Relaxed structures: Pm-3m NiAl(110) on R-3m KNdS2(10-14)

3 cells of NiAl(110) on 1 of KNdS2(10-14), with [1-10] along [1-210]; the film is strained by +3.2% and +1.9% in the plane and −1.0% along its normal. The learned potential PET-MAD placed the film on the substrate, for up to three pairs of terminations. DFT then relaxed up to 6 Å on each side of the interface, with the rest of the substrate held and the rest of the film rigid, and the same atoms of each slab alone.

The interface (18 Al, 6 K, 6 Nd, 18 Ni and 12 S atoms), relaxed in r2SCAN+rVV10:
60
Lattice="4.1721 0 0 0 8.7373 0 0 0 43.2" pbc="T T F"
S 0.002 1.05 7.545
K 2.09 7.376 7.603
Nd 2.086 2.894 7.803
S 0.001 4.919 7.843
S 2.085 3.065 10.613
K 4.171 0.676 10.727
Nd 4.17 5.086 10.713
S 2.082 7.044 10.871
S 0 5.183 13.647
K 2.086 2.761 13.804
Nd 2.086 7.129 13.804
S 0 0.339 13.961
S 2.086 7.175 16.661
Nd 0 0.384 16.818
K 0 4.753 16.818
S 2.086 2.331 16.975
S 0.004 0.477 19.675
Nd 2.09 2.445 19.833
K 2.09 6.774 19.847
S 0.005 4.367 20.015
S 2.094 2.474 22.713
K 0.009 0.062 22.765
Nd 0.009 4.405 22.947
S 2.095 6.344 23.028
Al 2.097 2.919 25.431
Al 2.097 5.859 25.427
Al 2.097 0.062 25.736
Ni 0.011 1.499 25.816
Ni 0.011 4.333 25.772
Ni 0.011 7.368 25.821
Ni 2.097 4.395 27.623
Al 0.011 5.848 27.628
Ni 2.097 7.252 27.631
Al 0.011 0.043 27.693
Ni 2.097 1.564 27.673
Al 0.011 2.945 27.688
Al 2.097 0.029 29.626
Ni 0.011 1.496 29.649
Ni 0.011 4.419 29.633
Al 2.097 5.855 29.638
Ni 0.011 7.298 29.626
Al 2.097 2.962 29.658
Al 0.012 0.036 31.638
Ni 2.096 1.492 31.65
Al 0.012 2.948 31.638
Ni 2.096 4.404 31.65
Al 0.012 5.861 31.638
Ni 2.096 7.317 31.65
Al 2.102 0.036 33.645
Ni 0.02 1.492 33.595
Al 2.102 2.948 33.645
Ni 0.02 4.404 33.595
Al 2.102 5.861 33.645
Ni 0.02 7.317 33.595
Ni 2.104 1.492 35.538
Ni 2.104 4.405 35.538
Ni 2.104 7.317 35.538
Al 0.018 0.036 35.656
Al 0.018 2.948 35.656
Al 0.018 5.861 35.656

The strained slab of Pm-3m NiAl(110) alone (18 Al and 18 Ni atoms), relaxed in r2SCAN+rVV10:
36
Lattice="4.1721 0 0 0 8.7373 0 0 0 23.04" pbc="T T F"
Al 2.1 0.051 6.495
Al 2.1 2.963 6.495
Al 2.1 5.876 6.495
Ni 0.015 1.507 6.643
Ni 0.013 4.419 6.643
Ni 0.014 7.331 6.643
Al 0.014 0.051 8.521
Al 0.014 2.963 8.522
Al 0.014 5.876 8.522
Ni 2.1 1.507 8.555
Ni 2.1 4.419 8.556
Ni 2.1 7.332 8.556
Al 2.1 0.051 10.524
Ni 0.013 1.507 10.51
Al 2.1 2.963 10.524
Ni 0.014 4.419 10.51
Al 2.101 5.875 10.524
Ni 0.013 7.332 10.51
Al 0.017 0.051 12.512
Ni 2.1 1.507 12.523
Al 0.017 2.963 12.512
Ni 2.1 4.419 12.523
Al 0.017 5.875 12.512
Ni 2.1 7.331 12.523
Al 2.107 0.051 14.518
Ni 0.024 1.506 14.469
Al 2.107 2.963 14.518
Ni 0.024 4.419 14.469
Al 2.107 5.875 14.518
Ni 0.024 7.331 14.469
Ni 2.109 1.507 16.412
Ni 2.109 4.419 16.412
Ni 2.109 7.332 16.412
Al 0.022 0.051 16.529
Al 0.022 2.963 16.529
Al 0.022 5.875 16.529
